Relaxed crystal structures

Ti4MnSb2 (I4/mcm), relaxed in r2SCAN:
{"group": "I4/mcm", "cell": {"a": 10.359, "c": 4.985}, "sites": [["Ti", "16k", 0.0826, 0.2022, 0], ["Mn", "4a", 0, 0, 0.25], ["Sb", "8h", 0.1448, 0.6448, 0]]}

Ti4WBi2 (I4/mcm), relaxed in r2SCAN:
{"group": "I4/mcm", "cell": {"a": 10.63, "c": 5.22}, "sites": [["Ti", "16k", 0.0844, 0.203, 0], ["W", "4a", 0, 0, 0.25], ["Bi", "8h", 0.1414, 0.6414, 0]]}

Ti4CoSb2 (I4/mcm), relaxed in r2SCAN:
{"group": "I4/mcm", "cell": {"a": 10.335, "c": 4.833}, "sites": [["Ti", "16k", 0.08, 0.199, 0], ["Co", "4a", 0, 0, 0.25], ["Sb", "8h", 0.145, 0.645, 0]]}

Ti4VBi2 (I4/mcm), relaxed in r2SCAN:
{"group": "I4/mcm", "cell": {"a": 10.557, "c": 5.152}, "sites": [["Ti", "16k", 0.0801, 0.195, 0], ["V", "4a", 0, 0, 0.25], ["Bi", "8h", 0.1416, 0.6416, 0]]}

Ti4BeBi2 (I4/mcm), relaxed in r2SCAN:
{"group": "I4/mcm", "cell": {"a": 10.566, "c": 4.847}, "sites": [["Ti", "16k", 0.0769, 0.1954, 0], ["Be", "4a", 0, 0, 0.25], ["Bi", "8h", 0.1427, 0.6427, 0]]}

Ti4AlSb2 (I4/mcm), relaxed in r2SCAN:
{"group": "I4/mcm", "cell": {"a": 10.46, "c": 4.993}, "sites": [["Ti", "16k", 0.0856, 0.2129, 0], ["Al", "4a", 0, 0, 0.25], ["Sb", "8h", 0.1461, 0.6461, 0]]}

Ti4CuBi2 (I4/mcm), relaxed in r2SCAN:
{"group": "I4/mcm", "cell": {"a": 10.576, "c": 4.982}, "sites": [["Ti", "16k", 0.0843, 0.2013, 0], ["Cu", "4a", 0, 0, 0.25], ["Bi", "8h", 0.1407, 0.6407, 0]]}
